Relaxed structures: amorphous SiO2/HfO2 with an oxide layer of 75% Mg and 25% Po

Each slab has the added oxide between SiO2 below and HfO2 above. Learned potentials melted, quenched and relaxed it. DFT then relaxed only its middle, for up to 12 steps.

A slab (Hf24Mg6O106Po2Si24), relaxed in r2SCAN:
162
Lattice="10.5 0 0 0 10.5 0 0 0 28" pbc="T T F"
O 8.34 2.939 5.01
O 9.342 5.638 5.25
O 2.795 9.296 5.441
O 4.373 0.968 5.598
O 0.444 3.66 5.609
O 0.24 7.899 5.574
Si 9.357 4.074 5.696
O 2.63 5.498 5.715
O 7.881 7.636 5.971
O 5.598 9.187 6.021
O 5.832 3.13 6.139
Si 9.432 7.019 6.117
Si 4.148 9.952 6.146
O 2.979 3.093 6.215
Si 1.805 4.212 6.34
O 5.072 6.774 6.308
Si 1.552 8.604 6.313
Si 4.413 2.364 6.447
Si 7.42 2.819 6.419
Si 6.339 7.835 6.585
Si 3.541 6.37 6.763
O 8.438 3.956 7.095
O 2.469 7.542 7.178
O 0.802 9.751 7.177
O 7.462 1.465 7.352
O 9.897 6.681 7.658
O 3.784 10.035 7.738
O 1.189 4.68 7.797
O 4.423 2.023 8.035
O 3.766 5.393 8.038
O 6.7 7.83 8.162
Si 0.62 0.262 8.416
O 9.77 1.144 8.403
O 1.883 1.278 8.417
Si 3.447 0.871 8.6
Si 0.252 5.694 8.658
Si 8.202 1.289 8.806
O 7.841 2.63 9.637
Si 4.364 5.221 9.555
O 1.214 6.633 9.634
O 7.728 10.498 9.625
Si 6.14 7.834 9.673
O 9.947 4.812 9.772
O 5.06 6.64 9.851
O 0.797 10.2 9.942
O 5.125 3.807 9.985
O 5.507 9.277 10.05
O 3.389 0.511 10.194
Si 6.421 0.019 10.612
O 5.741 1.49 10.568
Si 6.68 3.306 10.581
O 7.228 4.89 10.556
O 3.136 5.093 10.604
O 7.359 7.51 10.658
Si 1.859 0.435 10.967
Si 1.979 6.157 10.991
Mg 3.952 2.25 11.235
Si 9.942 4.843 11.411
O 1.85 1.929 11.52
Si 7.462 6.155 11.544
O 0.968 5.253 11.892
O 2.646 7.342 11.877
O 9.033 6.056 11.975
O 6.881 10.104 12.112
O 6.838 3.046 12.188
O 1.932 9.866 12.162
O 9.621 3.504 12.268
O 6.584 6.218 12.875
Si 2.019 8.446 12.906
O 4.336 2.16 13.115
O 0.575 7.83 13.294
Hf 8.157 2.887 13.648
Po 5.693 0.086 13.732
Po 1.151 3.316 13.911
Mg 5.639 5.055 14.073
O 7.448 1.017 14.314
O 2.764 8.88 14.286
O 8.759 8.03 14.546
O 7.398 4.292 14.633
Si 10.238 7.395 14.621
Si 3.967 2.462 14.654
Mg 7.773 6.315 14.672
O 2.406 1.849 14.881
O 9.94 2.896 14.892
O 4.278 4.017 14.945
O 9.928 5.82 14.861
O 6.203 9.107 14.978
Mg 8.361 9.829 15.026
O 10.301 0.312 15.214
O 4.911 1.422 15.511
O 1.482 4.444 15.507
O 5.931 6.38 15.614
Hf 1.545 9.935 15.602
O 0.549 8.158 15.854
Hf 10.255 4.575 16.639
Hf 5.205 7.981 16.554
Mg 4.769 4.846 16.854
O 3.167 9.972 16.91
O 8.702 3.053 17.035
O 8.525 9.969 16.995
Hf 9.793 1.254 17.054
O 3.726 6.643 17.057
O 9.158 6.307 17.239
O 3.823 3.013 17.354
Hf 4.581 1.075 17.507
O 0.721 2.576 17.541
O 5.678 9.88 17.483
Mg 9.962 8.255 17.589
O 0.704 10.333 17.565
O 6.443 4.711 18.099
O 1.184 5.021 18.063
O 6.436 7.696 18.053
O 6.218 1.526 18.567
Hf 2.32 3.218 18.599
Hf 7.738 6.302 18.631
Hf 2.493 6.511 18.63
O 1.111 7.992 18.622
Hf 7.363 9.913 18.596
Hf 7.519 3.098 18.654
Hf 2.215 9.684 18.757
O 8.779 1.149 18.998
O 3.189 1.153 19.078
O 8.675 8.278 19.149
O 8.808 4.611 19.242
O 3.496 4.791 19.22
O 3.595 8.269 19.196
O 2.317 2.967 20.798
O 7.569 2.967 20.788
O 2.318 6.466 20.799
O 7.57 6.466 20.788
O 2.317 9.969 20.799
O 7.568 9.968 20.789
O 4.843 2.962 20.993
O 10.096 2.964 20.988
O 4.843 6.462 20.991
O 10.097 6.464 20.986
O 4.843 9.963 20.993
O 10.095 9.962 20.99
Hf 3.73 1.213 21.285
Hf 8.982 1.213 21.273
Hf 3.73 4.712 21.285
Hf 8.982 4.713 21.273
Hf 3.731 8.212 21.283
Hf 8.983 8.213 21.273
Hf 1.065 2.962 22.381
Hf 6.319 2.962 22.375
Hf 1.065 6.462 22.38
Hf 6.319 6.462 22.374
Hf 1.065 9.962 22.381
Hf 6.319 9.961 22.375
O 7.612 1.215 22.745
O 7.612 4.715 22.743
O 7.611 8.214 22.743
O 2.36 1.216 22.758
O 5.173 1.212 22.806
O 10.419 1.213 22.801
O 2.359 4.713 22.756
O 5.172 4.712 22.806
O 10.418 4.714 22.802
O 2.36 8.215 22.755
O 5.172 8.211 22.806
O 10.418 8.211 22.803

A slab (Hf24Mg6O106Po2Si24), relaxed in r2SCAN:
162
Lattice="10.5 0 0 0 10.5 0 0 0 28" pbc="T T F"
O 6.88 1.986 5.136
O 9.453 3.037 5.125
O 0.9 5.006 5.229
O 8.8 5.603 5.35
O 7.811 8.13 5.371
O 8.746 0.333 5.508
O 3.539 5.602 5.527
O 6.226 5.941 5.629
Si 8.409 1.913 5.711
Si 9.922 4.499 5.745
O 1.839 7.519 5.739
O 4.389 0.881 5.788
O 4.967 3.49 5.834
Si 2.026 5.938 5.992
Si 7.684 6.596 5.972
O 2.057 10.131 6.04
Si 5.539 1.998 6.058
Si 4.941 5.082 6.145
O 10.185 8.838 6.058
Si 8.664 9.329 6.119
Si 1.22 8.806 6.482
Si 3.386 0.126 6.829
O 8.416 2.32 7.282
O 10.035 4.465 7.374
O 3.985 9.291 7.515
O 5.978 1.661 7.604
O 1.813 5.718 7.593
O 7.998 6.759 7.586
O 8.048 9.364 7.639
O 4.933 5.23 7.749
O 3.024 1.074 8.073
O 1.264 8.725 8.104
O 1.68 3.224 8.171
Si 0.859 4.606 8.288
O 5.887 7.891 8.298
Si 7.259 2.281 8.398
Si 7.469 8.053 8.438
Si 4.512 8.521 8.816
Si 2.804 2.391 8.962
O 6.732 3.707 8.954
Si 5.272 4.449 9.123
O 4.177 3.198 9.25
O 3.228 7.682 9.384
O 7.723 1.337 9.61
Si 1.769 8.398 9.576
O 0.608 4.8 9.857
O 8.01 8.289 9.929
O 4.942 9.259 10.258
O 1.81 9.844 10.293
O 2.268 1.899 10.415
O 5.281 5.386 10.384
O 0.801 7.448 10.447
O 9.121 3.261 10.621
Si 1.362 0.717 11.028
O 10.242 1.047 10.972
Si 8.558 1.697 10.982
Si 10.202 4.332 11.118
Si 8.036 9.006 11.378
O 8.225 0.094 11.703
O 9.707 5.779 11.723
Si 10.482 7.203 11.827
Po 5.367 2.007 11.892
Si 5.109 8.925 11.874
O 9.442 8.459 12.015
O 7.385 2.406 12.064
Mg 4.53 5.682 12.065
O 6.684 8.582 12.119
O 4.044 3.533 12.168
O 0.549 3.59 12.303
O 4.329 7.651 12.539
O 1.566 0.415 12.606
O 4.669 10.345 12.624
Mg 10.07 0.018 12.789
O 1.053 7.353 13.048
Mg 3.046 10.312 13.724
Si 0.248 3.12 13.832
O 9.855 1.758 14.029
O 5.436 2.539 14.078
Mg 3.527 3.482 14.129
O 4.64 5.335 14.089
O 1.69 2.897 14.529
O 9.944 4.332 14.525
O 9.316 6.942 14.497
O 9.986 9.616 14.488
O 2.755 8.681 14.712
Mg 6.166 4.237 14.788
Hf 4.19 7.209 14.86
O 7.175 0.69 14.985
Po 0.672 7.967 15
O 5.869 8.26 15.038
O 3.527 1.061 15.202
Si 9.187 5.546 15.269
Hf 9.005 0.586 15.58
O 7.682 5.054 15.597
Hf 5.525 1.371 15.761
O 2.361 6.261 15.767
Hf 1.957 1.698 16.388
O 3.133 3.478 16.642
O 10.168 5.862 16.611
O 0.528 0.2 16.675
O 5.756 3.189 16.689
O 5.064 6.728 16.78
O 0.569 3.153 16.938
Hf 6.587 8.47 16.854
O 5.378 10.179 16.914
O 8.416 9.562 17.009
Hf 1.681 4.9 17.069
O 8.786 1.616 17.342
Mg 6.822 5.154 17.45
O 7.715 6.997 17.657
O 3.04 1.299 18.018
O 3.049 8.545 18.31
Hf 9.891 10.194 18.312
Hf 9.676 3.08 18.409
Hf 4.418 3.256 18.355
O 8.392 4.609 18.458
O 3.003 5.178 18.511
Hf 9.408 6.431 18.477
Hf 4.084 6.883 18.52
Hf 4.189 10.203 18.522
O 10.436 8.328 18.789
O 0.406 4.939 18.889
O 5.522 4.896 18.912
O 5.613 8.453 18.875
O 0.254 1.399 19.038
O 5.401 1.521 18.961
O 4.362 3.173 20.571
O 9.611 3.168 20.563
O 4.362 6.673 20.57
O 9.61 6.671 20.563
O 4.363 10.175 20.57
O 9.612 10.173 20.567
O 1.642 3.174 20.758
O 6.89 3.175 20.764
O 1.641 6.672 20.763
O 6.891 6.676 20.77
O 1.642 10.171 20.762
O 6.892 10.177 20.765
Hf 0.527 1.422 21.044
Hf 0.529 4.921 21.045
Hf 0.529 8.422 21.046
Hf 5.776 1.425 21.054
Hf 5.779 4.925 21.055
Hf 5.78 8.426 21.053
Hf 3.112 3.172 22.154
Hf 8.367 3.172 22.151
Hf 3.115 6.671 22.155
Hf 8.369 6.673 22.154
Hf 3.115 10.172 22.154
Hf 8.366 10.175 22.153
O 4.412 1.422 22.53
O 9.664 1.423 22.523
O 4.413 4.924 22.529
O 9.665 4.92 22.52
O 4.413 8.422 22.526
O 9.665 8.418 22.522
O 1.97 1.425 22.57
O 7.221 1.426 22.578
O 1.97 4.922 22.575
O 7.223 4.923 22.581
O 1.97 8.423 22.576
O 7.223 8.429 22.58

A slab (Hf24Mg6O106Po2Si24), relaxed in r2SCAN:
162
Lattice="10.5 0 0 0 10.5 0 0 0 29" pbc="T T F"
O 8.882 0.385 5.369
O 0.942 1.291 5.462
O 3.593 0.827 5.596
O 0.524 9.231 5.591
O 6.196 0.616 5.681
O 0.556 6.672 5.823
Si 10.387 0.167 5.949
O 2.601 3.229 6.104
Si 7.65 1.052 6.214
Si 2.325 1.642 6.205
O 7.774 2.646 6.162
O 9.667 4.363 6.32
O 2.803 8.039 6.328
Si 1.197 8.036 6.444
O 5.389 7.23 6.511
Si 4.857 0.524 6.579
O 7.023 5.058 6.584
Si 8.195 3.984 6.941
O 4.294 5.002 6.915
Si 0.125 5.529 6.889
Si 5.708 5.776 7.172
Si 4.173 8.086 7.188
Si 2.924 4.26 7.319
O 4.696 9.592 7.281
O 1.544 5.079 7.549
O 10.269 0.291 7.559
O 7.701 0.554 7.766
O 2.305 1.253 7.808
O 4.858 1.587 7.837
O 9.619 6.216 7.983
O 0.794 8.129 8.041
O 8.339 3.732 8.537
O 8.791 8.791 8.463
Si 8.999 10.402 8.469
Si 3.509 1.893 8.714
O 3.242 3.494 8.724
O 3.883 7.493 8.682
Si 9.894 7.629 8.72
O 5.988 5.991 8.76
Si 5.038 6.965 9.72
O 9.186 0.258 10.04
O 3.744 1.038 10.025
Si 8.6 3.963 10.137
O 10.228 3.947 10.23
O 10.18 7.463 10.305
O 5.619 8.251 10.465
O 4.238 5.962 10.728
Mg 4.867 10.043 10.739
O 8.07 5.303 10.913
O 7.913 2.727 10.96
O 1.637 2.372 11.185
O 5.311 3.168 11.334
Si 0.895 3.78 11.329
O 1.882 5.057 11.416
O 2.245 7.635 11.357
O 6.287 0.65 11.53
Mg 3.595 2.194 11.542
Si 0.66 7.882 11.55
Si 9.374 10.303 11.582
Si 6.565 2.225 11.726
Si 2.998 6.208 11.726
O 0.391 9.531 11.662
Mg 1.442 0.667 12.181
O 8.304 9.412 12.347
O 3.327 0.272 12.418
O 9.79 1.183 12.368
Po 8.165 6.758 12.426
O 0.074 3.794 12.796
O 0.112 7.057 12.797
O 6.297 6.444 12.989
O 3.369 3.179 13.159
O 3.588 6.196 13.237
Mg 6.776 10.326 13.285
O 6.572 2.398 13.403
Po 5.167 4.267 13.409
Si 10.206 2.323 13.487
O 5.084 9.364 13.716
Si 3.673 10.152 13.878
O 1.13 1.698 13.968
Mg 5 7.442 14.076
Mg 0.227 5.66 14.177
O 8.73 6.031 14.337
O 2.492 9.15 14.38
O 9.159 2.626 14.59
O 7.565 0.357 14.986
O 3.791 0.905 14.96
Hf 2.556 2.796 14.959
O 6.653 4.269 15.12
O 4.173 3.993 15.26
O 10.201 10.007 15.27
O 1.381 4.439 15.379
Hf 7.49 2.478 15.658
O 1.05 6.892 15.724
O 6.037 7.142 15.746
Hf 1.188 8.897 15.908
Si 8.728 10.248 15.95
Hf 7.539 5.782 16.09
Si 1.659 5.596 16.584
O 8.433 8.843 16.672
O 8.425 3.922 16.82
O 5.696 2.256 16.865
O 3.237 5.771 16.894
Hf 4.383 0.674 16.967
O 8.819 1.048 16.974
O 2.856 2.44 16.977
O 5.367 9.542 17.03
O 2.558 9.927 16.98
Hf 4.612 4.191 17.225
O 6.016 5.469 17.605
O 8.761 6.268 17.742
Hf 5.412 7.647 17.689
O 0.738 5.26 17.848
O 0.535 8.627 18.035
Hf 9.444 4.452 18.484
Hf 8.927 8.169 18.505
O 0.25 2.902 18.645
O 3.642 0.83 18.922
Hf 9.47 1.223 18.91
Hf 2.195 2.442 18.925
O 6.934 7.781 18.875
O 3.781 8.094 18.884
Hf 2.181 9.511 18.915
O 3.623 4.02 18.959
O 0.994 0.656 19.205
O 8.186 2.778 19.218
O 8.367 9.975 19.241
O 5.506 6.167 20.272
O 5.48 2.701 20.351
O 5.487 9.735 20.379
O 8.966 4.798 20.567
O 8.966 7.826 20.669
Hf 4.471 4.514 20.846
Hf 4.572 0.958 20.905
O 8.919 1.079 20.869
O 2.924 2.589 20.853
O 3.119 6.218 20.945
Hf 4.514 7.908 20.889
O 2.965 9.643 20.857
Hf 7.419 2.725 21.14
Hf 7.418 6.228 21.139
Hf 7.418 9.726 21.143
O 6.528 0.976 21.765
O 0.504 2.716 21.796
O 6.53 4.476 21.758
O 0.503 6.221 21.799
O 6.528 7.976 21.766
O 0.502 9.72 21.808
Hf 9.94 0.974 22.512
Hf 9.942 4.474 22.499
Hf 9.94 7.974 22.508
O 3.581 0.972 22.686
Hf 2.254 2.721 22.733
O 3.583 4.476 22.684
Hf 2.255 6.222 22.735
O 3.585 7.974 22.696
Hf 2.255 9.72 22.738
O 8.726 2.724 22.859
O 8.724 6.218 22.855
O 8.724 9.72 22.865
O 1.215 0.974 23.581
O 1.215 4.469 23.572
O 1.214 7.968 23.58

A slab (Hf24Mg6O106Po2Si24), relaxed in r2SCAN:
162
Lattice="10.5 0 0 0 10.5 0 0 0 29" pbc="T T F"
O 8.595 2.858 5.427
O 0.786 3.398 5.603
O 10.207 0.818 5.691
O 5.875 2.416 5.748
O 2.65 5.409 5.766
O 3.262 2.797 5.902
Si 10.053 2.413 6.029
O 3.583 8.041 5.975
O 1.741 9.798 5.967
O 4.184 0.282 6.187
Si 7.246 3.088 6.328
Si 2.167 3.931 6.307
Si 4.482 1.883 6.433
O 9.866 8.601 6.386
O 5.073 6.066 6.539
Si 0.245 10.005 6.502
O 7.181 4.684 6.611
Si 3.532 6.531 6.579
O 7.477 7.368 6.577
Si 3.209 9.513 6.563
Si 6.567 6.095 7.114
Si 8.673 8.107 7.41
O 10.048 2.59 7.639
O 7.49 2.323 7.737
O 2.063 4.099 7.941
O 4.572 2.184 8.022
O 2.935 6.519 8.1
O 0.291 10.341 8.092
O 3.147 9.309 8.165
O 8.343 9.506 8.204
Si 8.811 2.454 8.659
O 6.499 6.269 8.735
O 8.938 7.068 8.679
Si 2.335 5.307 9.012
Si 9.527 10.202 9.101
O 8.521 4.209 9.265
Si 7.989 5.812 9.393
Si 4.081 2.594 9.517
O 9.032 1.202 9.63
Si 3.589 10.011 9.587
O 3.269 1.115 9.847
O 3.451 4.096 9.784
O 1.296 5.845 10.025
O 5.189 9.818 10.05
O 5.483 2.582 10.375
O 2.846 8.906 10.541
O 9.868 9.402 10.454
O 7.563 6.22 10.939
O 4.799 7.047 11.323
Mg 0.985 6.789 11.581
Si 5.69 9.814 11.608
Si 6.368 6.917 11.812
Si 3.616 8.13 11.757
Si 5.881 2.314 11.909
O 6.294 0.728 12.041
O 6.752 8.558 12.002
Si 9.988 9.415 12.087
O 7.097 3.211 12.514
O 4.397 9.374 12.511
O 10.086 7.867 12.567
O 0.786 10.277 12.574
O 2.447 7.614 12.693
O 4.547 2.628 12.753
O 0.384 5.518 12.874
O 8.767 10.127 12.867
O 0.879 2.923 13.292
O 6.398 6.167 13.265
Po 10.005 1.482 13.593
Si 1.191 4.429 13.748
O 2.807 4.472 13.66
Mg 1.975 9.241 13.915
Si 3.82 3.25 14.042
Mg 7.495 9.182 13.979
Po 7.025 4.437 14.288
Hf 10.181 6.829 14.424
O 3.157 2.049 14.843
O 4.949 4.131 14.89
O 8.499 5.818 15.002
O 6.134 10.014 14.958
O 0.406 0.513 15.09
O 9.018 2.634 15.14
O 0.654 4.999 15.181
O 1.026 8.014 15.171
O 8.772 8.327 15.257
O 3.053 9.648 15.545
Hf 2.174 1.113 16.312
Mg 4.409 5.341 16.429
Hf 4.974 9.785 16.443
Mg 9.665 9.854 16.427
O 6.574 5.333 16.69
O 2.631 6.08 16.722
Si 8.844 2.543 16.766
O 1.438 2.86 16.827
Hf 8.04 6.981 16.758
O 7.199 2.793 16.852
O 6.231 8.041 17.002
Hf 2.061 8.126 16.994
Hf 1.046 4.777 17.243
O 10.088 6.587 17.23
O 3.911 0.903 17.317
O 9.373 1.172 17.44
O 0.945 9.977 17.381
O 9.51 3.838 17.579
Si 6.443 3.99 17.681
O 4.818 3.937 17.786
O 3.795 8.541 17.84
O 8.677 8.872 17.924
O 6.027 10.416 18.167
O 7.822 6.863 18.837
Hf 6.68 8.655 18.827
O 2 4.437 18.949
O 1.474 7.579 18.86
Hf 0.271 0.566 19.111
O 7.142 4.033 19.118
Hf 9.931 7.546 19.163
Hf 4.172 0.49 19.324
O 2.178 0.831 19.263
Hf 9.037 4.016 19.639
Hf 3.774 4.101 19.59
Mg 3.438 7.556 19.684
O 4.698 2.266 20.006
O 10.058 2.318 19.973
O 10.053 5.672 19.992
O 4.525 5.857 19.961
O 10.255 9.38 20.026
O 4.956 9.139 20.061
O 3.556 0.523 21.691
O 8.807 0.529 21.684
O 3.552 4.027 21.688
O 8.801 4.029 21.686
O 3.555 7.527 21.691
O 8.804 7.52 21.688
O 0.832 0.522 21.887
O 6.084 0.523 21.877
O 0.83 4.023 21.891
O 6.08 4.023 21.878
O 0.832 7.517 21.889
O 6.081 7.524 21.879
Hf 4.966 2.272 22.169
Hf 10.217 2.272 22.172
Hf 4.965 5.773 22.168
Hf 10.216 5.77 22.178
Hf 4.965 9.274 22.172
Hf 10.219 9.27 22.171
Hf 2.303 0.52 23.276
Hf 7.553 0.523 23.268
Hf 2.304 4.021 23.277
Hf 7.55 4.022 23.269
Hf 2.303 7.519 23.278
Hf 7.551 7.522 23.27
O 3.596 2.272 23.642
O 8.844 2.275 23.641
O 3.599 5.773 23.645
O 8.845 5.772 23.649
O 3.597 9.275 23.648
O 8.845 9.276 23.638
O 1.155 2.271 23.703
O 6.403 2.273 23.695
O 1.156 5.77 23.709
O 6.404 5.773 23.694
O 1.154 9.269 23.701
O 6.404 9.273 23.696

A slab (Hf24Mg6O106Po2Si24), relaxed in r2SCAN:
162
Lattice="10.5 0 0 0 10.5 0 0 0 28" pbc="T T F"
O 2.804 2.815 5.125
O 8.186 3.61 5.106
O 4.209 0.537 5.336
O 5.684 2.677 5.272
O 0.268 4.088 5.446
O 9.304 6.249 5.362
O 7.726 0.898 5.49
O 0.856 7.983 5.547
Si 4.201 2.12 5.698
Si 7.235 2.443 5.78
Si 9.264 4.665 5.779
O 8.827 8.846 5.789
O 6.186 9.282 5.768
O 3.549 8.567 5.855
Si 1.425 3.113 6.016
Si 9.853 7.605 6.099
Si 4.667 9.713 6.156
Si 7.643 9.903 6.181
O 0.707 1.694 6.41
Si 2.077 8.446 6.531
O 1.689 9.894 7.136
O 4.124 2.274 7.303
O 8.797 4.752 7.334
O 7.365 2.613 7.403
O 1.978 3.761 7.402
Si 0.971 0.713 7.693
O 10.065 7.369 7.725
O 4.688 10.034 7.745
O 2.145 7.383 7.764
O 7.71 10.076 7.792
Si 2.926 2.761 8.27
Si 7.881 3.848 8.32
O 10.11 0.345 8.456
O 1.993 1.491 8.7
Si 0.854 7.152 8.728
O 6.479 4.314 9.022
Si 8.67 10.455 9.046
Si 4.434 9.783 9.331
O 0.668 5.65 9.394
O 3.372 3.489 9.605
O 8.882 4.072 9.592
O 5.201 8.375 9.646
O 0.845 8.265 9.924
O 2.912 9.753 9.886
O 8.624 1.317 9.961
O 5.191 0.461 10.149
O 8.643 9.218 10.077
O 0.43 2.972 10.327
Si 10.315 4.516 10.27
Si 6.404 4.844 10.55
O 6.75 6.415 10.547
Si 10.052 1.667 10.804
Si 1.544 9.508 10.781
O 0.573 0.385 10.887
Si 5.853 7.699 10.947
O 4.883 4.765 11.146
Si 3.655 3.63 11.174
O 7.238 3.959 11.607
Si 5.146 0.949 11.704
Si 8.463 8.88 11.665
O 4.226 2.277 11.797
O 10.126 5.055 11.767
O 6.823 8.723 11.8
O 6.685 1.365 12.038
O 9.102 7.422 11.975
O 4.773 7.406 12.086
O 9.264 2.187 12.158
O 2.679 4.356 12.196
Si 7.691 2.594 12.321
O 1.815 9.061 12.28
Mg 3.826 5.872 12.537
O 8.95 9.996 12.689
O 4.555 10.405 12.748
Po 0.169 6.694 13.043
Mg 5.371 8.773 13.422
Mg 2.749 10.191 13.699
O 7.567 2.819 13.922
O 10.182 5.224 14.544
O 3.67 5.686 14.45
O 9.939 7.973 14.488
O 3.723 8.454 14.513
Po 8.35 0.407 14.555
O 2.593 1.788 14.573
Mg 3.203 3.664 14.749
O 6.698 8.645 14.869
Hf 8.611 4.031 15.149
O 1.349 10.13 15.111
O 9.789 1.858 15.249
Si 3.418 7.075 15.254
Mg 8.192 7.432 15.384
O 6.338 0.621 15.463
O 7.436 5.54 15.509
O 1.84 7.005 15.777
Hf 1.225 1.589 15.951
O 9.001 9.719 16.209
O 1.884 3.793 16.265
Hf 0.508 8.822 16.274
O 4.559 3.45 16.472
O 4.452 7.079 16.573
Hf 5.95 9.294 16.642
Hf 0.69 5.408 16.748
O 9.793 3.967 16.773
O 9.841 7.021 16.823
O 4.305 0.088 16.884
O 7.421 2.94 16.906
Hf 5.737 1.835 16.982
Mg 6.037 5.732 17.048
O 7.07 7.723 17.34
O 0.552 0.099 17.441
O 7 0.136 17.85
O 2.331 1.82 17.841
O 2.068 8.602 17.843
Hf 3.306 3.636 18.069
Hf 9.02 0.098 18.196
O 2.116 5.48 18.177
Hf 2.945 10.403 18.31
Hf 8.609 3.727 18.369
O 7.392 5.313 18.418
Hf 8.589 6.97 18.401
Hf 3.399 7.089 18.374
O 4.605 5.376 18.7
O 9.559 1.922 18.816
O 4.758 2.083 18.766
O 9.948 5.353 18.807
O 4.503 8.841 18.789
O 9.595 8.798 18.831
O 3.383 0.124 20.435
O 8.634 0.117 20.436
O 3.38 3.613 20.432
O 8.631 3.621 20.435
O 3.385 7.119 20.431
O 8.633 7.117 20.436
O 0.66 0.117 20.633
O 5.913 0.118 20.626
O 0.658 3.618 20.631
O 5.909 3.616 20.629
O 0.661 7.117 20.625
O 5.911 7.119 20.632
Hf 4.794 1.866 20.919
Hf 10.046 1.867 20.919
Hf 4.798 5.367 20.915
Hf 10.045 5.367 20.919
Hf 4.799 8.869 20.917
Hf 10.047 8.866 20.919
Hf 2.133 0.117 22.02
Hf 7.382 0.117 22.019
Hf 2.132 3.616 22.018
Hf 7.379 3.616 22.019
Hf 2.133 7.116 22.014
Hf 7.383 7.117 22.022
O 0.984 1.868 22.447
O 3.425 1.869 22.395
O 6.233 1.867 22.445
O 8.674 1.87 22.39
O 0.986 5.37 22.444
O 3.427 5.366 22.385
O 6.234 5.367 22.444
O 8.676 5.369 22.394
O 0.986 8.864 22.445
O 3.427 8.869 22.387
O 6.236 8.871 22.447
O 8.677 8.867 22.392

A slab (Hf24Mg6O106Po2Si24), relaxed in r2SCAN:
162
Lattice="10.5 0 0 0 10.5 0 0 0 28" pbc="T T F"
O 7.322 1.73 5.018
O 6.641 9.567 5.098
O 9.236 10.458 5.127
O 0.609 8.67 5.243
O 7.77 4.581 5.336
O 7.495 7.1 5.284
O 1.306 0.767 5.486
O 10.034 6.24 5.549
Si 7.697 0.242 5.57
O 2.22 6.694 5.743
O 4.83 7.526 5.685
Si 6.352 8.117 5.83
Si 0.179 10.134 5.781
Si 7.357 3.101 5.924
Si 8.454 5.959 5.926
O 3.028 2.708 5.957
O 4.219 4.967 6.046
Si 0.727 7.261 6.044
Si 3.73 6.478 6.31
O 5.844 3.1 6.542
Si 1.938 1.7 6.659
Si 4.263 3.494 6.713
O 8.655 2.882 6.853
O 7.672 0.173 7.204
O 6.643 8.289 7.413
O 0.143 10.117 7.411
O 0.671 2.4 7.459
O 8.443 6.073 7.559
O 0.541 7.594 7.644
O 2.887 0.908 7.745
O 3.634 6.554 7.908
Si 9.725 2.888 8.04
Si 7.491 9.409 8.213
O 3.903 3.24 8.305
Si 0.024 8.908 8.492
O 10.012 4.357 8.675
O 8.924 8.771 8.744
Si 8.536 5.083 8.822
Si 3.621 1.766 8.93
O 4.941 0.874 9.036
O 7.442 3.866 9.094
O 9.392 1.798 9.2
Si 3.955 6.933 9.458
O 6.888 9.874 9.636
O 1.062 9.083 9.682
O 5.274 6.07 9.932
O 4.409 8.406 10.002
O 8.119 6.033 10.088
O 2.507 6.786 10.212
Si 5.867 0.443 10.26
O 3.066 2.031 10.436
Si 7.259 3.235 10.639
O 6.518 1.825 10.782
Si 9.777 1.937 10.795
Si 1.616 8.036 10.806
O 0.663 2.792 10.922
Si 6.576 5.923 10.882
O 8.713 3.086 11.274
O 6.46 4.4 11.439
O 5.038 10.313 11.506
O 9.84 0.584 11.585
Si 2.059 2.522 11.627
O 0.308 7.534 11.559
Si 4.23 8.894 11.587
Mg 8.999 6.912 11.665
O 2.59 8.966 11.756
O 7.036 6.97 12.002
O 2.551 3.845 12.466
O 4.753 7.884 12.729
O 2.019 1.381 12.815
Mg 0.446 0.136 13.069
O 9.543 5.907 13.225
Mg 0.55 7.231 13.503
O 2.093 6.235 13.643
Si 2.107 4.692 13.839
O 8.382 3.423 13.891
Po 3.981 1.812 13.994
Si 9.455 4.601 14.143
O 0.029 8.95 14.075
O 4.439 10.409 14.098
Po 6.095 7.244 14.19
O 0.557 4.019 14.276
O 7.489 8.984 14.563
O 10.134 0.972 14.796
O 6.054 1.819 14.794
O 5.741 4.999 14.941
O 3.065 4.248 15.069
Mg 1 2.299 15.386
Hf 6.988 3.536 15.367
Hf 9.381 9.78 15.412
Hf 6.026 10.246 15.383
O 5.048 8.367 15.506
O 8.832 5.087 15.592
O 2.898 1.613 15.658
O 7.815 0.326 16.434
Hf 4.17 4.892 16.749
O 5.485 3.241 16.979
O 0.172 2.983 17.119
O 5.55 6.434 17.144
O 0.042 6.55 17.145
O 8.048 3.138 17.154
O 10.324 10.231 17.161
O 5.181 10.404 17.175
Mg 4.138 8.032 17.388
Mg 4.019 1.66 17.541
Hf 9.56 4.88 17.479
O 2.96 6.284 17.516
Hf 9.149 1.438 17.602
O 3.068 3.593 17.878
O 2.388 8.668 18.09
O 7.579 8.499 18.233
O 2.399 1.141 18.513
O 8.006 5.255 18.613
Hf 1.331 6.867 18.58
Hf 6.632 6.771 18.73
Hf 1.166 10.051 18.715
Hf 6.501 10.094 18.71
Hf 1.488 2.937 18.771
Hf 6.521 3.175 18.753
O 7.763 1.278 18.962
O 0.417 4.839 19.105
O 10.454 1.42 19.219
O 5.267 1.581 19.189
O 5.424 4.838 19.227
O 5.223 8.406 19.193
O 0.117 8.38 19.291
O 6.503 3.153 20.846
O 6.504 6.649 20.844
O 6.505 10.15 20.846
O 1.254 3.148 20.853
O 1.256 6.654 20.852
O 1.256 10.15 20.856
O 3.973 3.151 21.038
O 9.228 3.152 21.046
O 3.978 6.651 21.046
O 9.226 6.654 21.041
O 3.977 10.153 21.039
O 9.23 10.151 21.046
Hf 5.093 1.403 21.325
Hf 10.345 1.402 21.338
Hf 5.091 4.9 21.328
Hf 10.341 4.904 21.331
Hf 5.094 8.403 21.326
Hf 10.346 8.401 21.337
Hf 2.507 3.149 22.436
Hf 7.754 3.151 22.432
Hf 2.507 6.651 22.436
Hf 7.754 6.65 22.431
Hf 7.757 10.149 22.432
Hf 2.512 10.15 22.437
O 1.213 1.402 22.814
O 6.461 1.404 22.799
O 1.21 4.905 22.804
O 6.457 4.902 22.803
O 1.215 8.4 22.811
O 6.462 8.402 22.8
O 3.657 1.401 22.855
O 8.902 1.401 22.859
O 3.652 4.897 22.856
O 8.9 4.903 22.855
O 3.658 8.404 22.855
O 8.903 8.399 22.859
